Relaxed structures from a DFT study of HCl adsorbed on bare rutile TiO2(110)

They can include metastable forms and reference structures, such as a clean host or a free molecule. Learned potentials proposed many of the starting structures, and made any amorphous part.

A slab (ClH13O78Ti36), relaxed in r2SCAN+rVV10 with the first 54 atoms held:
128
Lattice="10.9719 0 0 3.3121 10.4601 0 0 0 27" pbc="T T F"
H 0.693 0.504 5
H 3.074 2.247 5
H 5.455 3.991 5
H 7.835 5.734 5
H 10.216 7.477 5
H 12.597 9.221 5
H 6.201 1.511 5.433
O 2.484 1.582 5.391
O 4.865 3.325 5.391
H 8.581 3.255 5.433
H 10.962 4.998 5.433
O 7.245 5.068 5.391
H 2.371 6.741 5.433
O 9.626 6.812 5.391
H 4.751 8.485 5.433
O 12.007 8.555 5.391
H 7.132 10.228 5.433
O 3.415 10.299 5.391
O 6.676 0.872 6.001
O 9.057 2.615 6.001
O 11.438 4.358 6.001
O 2.846 6.102 6.001
O 5.227 7.845 6.001
O 7.608 9.588 6.001
Ti 0 0 7.27
Ti 5.486 0 7.27
O 9.032 0.152 7.27
O 4.321 1.591 7.27
Ti 2.381 1.743 7.27
Ti 7.867 1.743 7.27
O 11.413 1.895 7.27
O 6.701 3.335 7.27
Ti 4.761 3.487 7.27
Ti 10.247 3.487 7.27
O 2.821 3.639 7.27
O 9.082 5.078 7.27
Ti 1.656 5.23 7.27
Ti 7.142 5.23 7.27
O 5.202 5.382 7.27
O 11.463 6.821 7.27
Ti 4.037 6.973 7.27
Ti 9.523 6.973 7.27
O 7.583 7.125 7.27
O 2.871 8.565 7.27
Ti 6.417 8.717 7.27
Ti 11.903 8.717 7.27
O 9.963 8.869 7.27
O 5.252 10.308 7.27
O 6.676 0.872 8.538
O 9.057 2.615 8.538
O 11.438 4.358 8.538
O 2.846 6.102 8.538
O 5.227 7.845 8.538
O 7.608 9.588 8.538
O 0.037 0 9.301
O 2.401 1.733 9.319
O 4.765 3.462 9.302
O 7.165 5.216 9.294
O 9.546 6.958 9.305
O 11.925 8.702 9.294
Ti 5.945 4.311 10.416
Ti 13.158 9.592 10.415
O 8.639 0.697 10.534
O 4.811 5.929 10.534
Ti 8.355 6.07 10.465
O 7.19 7.66 10.53
Ti 10.753 7.826 10.465
O 9.582 9.412 10.53
Ti 1.274 0.891 10.571
Ti 6.699 0.851 10.606
O 4.754 1.022 10.569
O 11.012 2.445 10.561
Ti 3.544 2.553 10.57
O 7.118 2.764 10.551
O 2.429 4.194 10.562
O 9.499 4.515 10.56
O 11.884 6.262 10.56
Ti 5.249 7.825 10.607
O 3.3 8.003 10.551
O 5.674 9.731 10.569
Ti 9.08 2.593 10.676
Ti 11.46 4.338 10.677
Ti 2.871 6.08 10.675
Ti 7.635 9.561 10.69
O 4.79 3.502 11.829
O 7.156 5.222 11.835
O 9.534 6.972 11.84
O 11.92 8.71 11.835
O 14.274 10.448 11.829
O 2.397 1.735 11.858
O 6.707 0.836 12.516
O 9.059 2.598 12.532
O 11.445 4.359 12.531
O 2.873 6.102 12.532
O 5.262 7.813 12.517
O 7.659 9.53 12.521
Ti 4.774 3.471 13.617
Ti 7.159 5.207 13.621
Ti 9.53 6.976 13.633
Ti 11.934 8.7 13.621
Ti 3.334 10.454 13.617
Ti 5.604 0.046 13.887
O 4.353 1.61 13.864
O 11.438 1.835 13.917
O 6.699 3.363 13.943
O 2.884 3.605 13.917
O 2.858 8.584 13.943
Ti 6.349 8.629 13.887
O 5.235 10.292 13.864
O 9.074 0.097 13.96
Ti 2.404 1.725 14.032
Ti 7.926 1.753 14.004
Ti 10.273 3.489 14
O 9.071 5.113 13.958
Ti 1.659 5.214 14
O 5.252 5.333 13.96
O 11.445 6.85 13.958
Ti 4.022 6.927 14.004
O 7.627 7.087 13.959
O 10.001 8.824 13.96
O 6.68 0.866 15.049
O 5.243 7.847 15.049
O 9.085 2.609 15.079
O 11.465 4.333 15.072
O 2.855 6.082 15.079
O 7.601 9.61 15.109
H 7.214 10.142 15.824
Cl 2.497 1.596 16.297

A slab (ClH13O78Ti36), relaxed in r2SCAN+rVV10 with the first 54 atoms held:
128
Lattice="10.9719 0 0 3.3121 10.4601 0 0 0 27" pbc="T T F"
H 0.693 0.504 5
H 3.074 2.247 5
H 5.455 3.991 5
H 7.835 5.734 5
H 10.216 7.477 5
H 12.597 9.221 5
H 6.201 1.511 5.433
O 2.484 1.582 5.391
O 4.865 3.325 5.391
H 8.581 3.255 5.433
H 10.962 4.998 5.433
O 7.245 5.068 5.391
H 2.371 6.741 5.433
O 9.626 6.812 5.391
H 4.751 8.485 5.433
O 12.007 8.555 5.391
H 7.132 10.228 5.433
O 3.415 10.299 5.391
O 6.676 0.872 6.001
O 9.057 2.615 6.001
O 11.438 4.358 6.001
O 2.846 6.102 6.001
O 5.227 7.845 6.001
O 7.608 9.588 6.001
Ti 0 0 7.27
Ti 5.486 0 7.27
O 9.032 0.152 7.27
O 4.321 1.591 7.27
Ti 2.381 1.743 7.27
Ti 7.867 1.743 7.27
O 11.413 1.895 7.27
O 6.701 3.335 7.27
Ti 4.761 3.487 7.27
Ti 10.247 3.487 7.27
O 2.821 3.639 7.27
O 9.082 5.078 7.27
Ti 1.656 5.23 7.27
Ti 7.142 5.23 7.27
O 5.202 5.382 7.27
O 11.463 6.821 7.27
Ti 4.037 6.973 7.27
Ti 9.523 6.973 7.27
O 7.583 7.125 7.27
O 2.871 8.565 7.27
Ti 6.417 8.717 7.27
Ti 11.903 8.717 7.27
O 9.963 8.869 7.27
O 5.252 10.308 7.27
O 6.676 0.872 8.538
O 9.057 2.615 8.538
O 11.438 4.358 8.538
O 2.846 6.102 8.538
O 5.227 7.845 8.538
O 7.608 9.588 8.538
O 2.384 1.72 9.302
O 4.783 3.473 9.295
O 7.165 5.215 9.306
O 9.545 6.959 9.295
O 11.94 8.718 9.302
O 3.331 10.451 9.32
Ti 3.557 2.579 10.417
Ti 10.768 7.86 10.416
O 2.43 4.186 10.535
Ti 5.966 4.338 10.466
O 4.809 5.918 10.531
Ti 8.364 6.094 10.466
O 7.201 7.669 10.531
O 9.57 9.415 10.535
O 8.63 0.702 10.563
Ti 1.157 0.818 10.57
O 4.736 1.021 10.551
O 11.02 2.452 10.563
O 7.117 2.772 10.561
O 9.503 4.519 10.561
Ti 2.859 6.09 10.607
O 11.891 6.261 10.551
O 3.293 7.989 10.569
Ti 7.625 9.58 10.607
Ti 13.171 9.616 10.571
O 5.684 9.74 10.569
Ti 6.696 0.858 10.676
Ti 9.073 2.604 10.678
Ti 11.455 4.343 10.676
Ti 5.25 7.824 10.691
O 2.409 1.758 11.83
O 4.776 3.479 11.836
O 7.153 5.229 11.841
O 9.538 6.967 11.836
O 11.894 8.704 11.83
O 3.328 10.453 11.858
O 6.677 0.857 12.533
O 9.062 2.619 12.532
O 11.462 4.361 12.534
O 2.881 6.072 12.517
O 5.277 7.788 12.521
O 7.637 9.555 12.517
Ti 2.392 1.729 13.619
Ti 4.777 3.465 13.622
Ti 7.149 5.233 13.634
Ti 9.551 6.961 13.622
Ti 11.926 8.71 13.619
O 9.056 0.093 13.916
O 4.318 1.621 13.944
O 11.474 1.864 13.917
O 11.447 6.842 13.944
Ti 3.967 6.886 13.888
O 2.854 8.55 13.865
Ti 6.533 8.765 13.888
O 5.283 10.329 13.865
Ti 5.546 0.011 14.004
Ti 7.891 1.748 14.001
O 6.69 3.37 13.96
Ti 10.248 3.474 14.001
O 2.871 3.591 13.96
O 9.063 5.109 13.96
Ti 12.611 5.185 14.004
O 5.245 5.345 13.96
O 7.617 7.082 13.96
O 10.006 8.816 13.96
Ti 3.332 10.446 14.03
O 2.861 6.105 15.049
O 7.612 9.584 15.049
O 6.704 0.867 15.08
O 9.084 2.591 15.073
O 11.446 4.339 15.081
O 5.218 7.87 15.109
H 4.828 8.402 15.821
Cl 3.424 10.321 16.296

A slab (ClH13O78Ti36), relaxed in r2SCAN+rVV10 with the first 54 atoms held:
128
Lattice="10.9719 0 0 3.3121 10.4601 0 0 0 27" pbc="T T F"
H 0.693 0.504 5
H 3.074 2.247 5
H 5.455 3.991 5
H 7.835 5.734 5
H 10.216 7.477 5
H 12.597 9.221 5
H 6.201 1.511 5.433
O 2.484 1.582 5.391
O 4.865 3.325 5.391
H 8.581 3.255 5.433
H 10.962 4.998 5.433
O 7.245 5.068 5.391
H 2.371 6.741 5.433
O 9.626 6.812 5.391
H 4.751 8.485 5.433
O 12.007 8.555 5.391
H 7.132 10.228 5.433
O 3.415 10.299 5.391
O 6.676 0.872 6.001
O 9.057 2.615 6.001
O 11.438 4.358 6.001
O 2.846 6.102 6.001
O 5.227 7.845 6.001
O 7.608 9.588 6.001
Ti 0 0 7.27
Ti 5.486 0 7.27
O 9.032 0.152 7.27
O 4.321 1.591 7.27
Ti 2.381 1.743 7.27
Ti 7.867 1.743 7.27
O 11.413 1.895 7.27
O 6.701 3.335 7.27
Ti 4.761 3.487 7.27
Ti 10.247 3.487 7.27
O 2.821 3.639 7.27
O 9.082 5.078 7.27
Ti 1.656 5.23 7.27
Ti 7.142 5.23 7.27
O 5.202 5.382 7.27
O 11.463 6.821 7.27
Ti 4.037 6.973 7.27
Ti 9.523 6.973 7.27
O 7.583 7.125 7.27
O 2.871 8.565 7.27
Ti 6.417 8.717 7.27
Ti 11.903 8.717 7.27
O 9.963 8.869 7.27
O 5.252 10.308 7.27
O 6.676 0.872 8.538
O 9.057 2.615 8.538
O 11.438 4.358 8.538
O 2.846 6.102 8.538
O 5.227 7.845 8.538
O 7.608 9.588 8.538
O 2.385 1.72 9.302
O 4.779 3.478 9.295
O 7.158 5.224 9.305
O 9.541 6.965 9.295
O 11.94 8.717 9.301
O 3.334 10.447 9.319
Ti 3.567 2.565 10.416
Ti 10.777 7.849 10.416
O 4.744 1.026 10.547
O 7.113 2.773 10.542
O 2.422 4.181 10.538
Ti 5.97 4.334 10.465
O 9.503 4.524 10.542
O 4.81 5.923 10.549
Ti 8.369 6.087 10.465
O 11.884 6.255 10.547
O 7.196 7.67 10.549
O 9.578 9.42 10.538
O 8.629 0.701 10.556
Ti 1.159 0.814 10.57
Ti 6.699 0.845 10.606
O 11.021 2.453 10.555
Ti 11.468 4.338 10.606
O 3.294 7.989 10.575
Ti 13.177 9.609 10.571
O 5.684 9.739 10.575
Ti 9.071 2.607 10.689
Ti 2.869 6.087 10.676
Ti 5.251 7.825 10.678
Ti 7.624 9.569 10.675
O 2.417 1.746 11.83
O 4.774 3.482 11.835
O 7.159 5.221 11.841
O 9.537 6.97 11.836
O 11.903 8.692 11.83
O 3.327 10.454 11.857
O 6.687 0.876 12.516
O 9.046 2.642 12.52
O 11.441 4.357 12.516
O 2.86 6.068 12.533
O 5.259 7.812 12.532
O 7.646 9.573 12.534
Ti 2.392 1.729 13.619
Ti 4.767 3.478 13.621
Ti 7.169 5.206 13.633
Ti 9.541 6.974 13.621
Ti 11.926 8.71 13.618
O 9.037 0.108 13.872
Ti 7.786 1.672 13.887
O 11.465 1.886 13.872
Ti 10.351 3.551 13.887
O 2.845 8.572 13.911
O 5.264 10.344 13.911
O 4.315 1.62 13.951
O 6.702 3.355 13.952
O 2.872 3.594 13.952
O 9.074 5.092 13.952
Ti 1.708 5.252 14.004
O 5.256 5.328 13.967
O 11.448 6.845 13.951
Ti 4.071 6.963 14.002
O 7.63 7.066 13.967
Ti 6.429 8.69 14.002
O 10.002 8.816 13.952
Ti 8.774 10.426 14.003
Ti 3.328 10.452 14.033
O 6.705 0.856 15.049
O 11.455 4.334 15.048
O 9.098 2.57 15.109
O 2.871 6.1 15.08
O 5.235 7.847 15.074
O 7.614 9.573 15.08
H 9.484 2.043 15.827
Cl 10.903 0.107 16.297
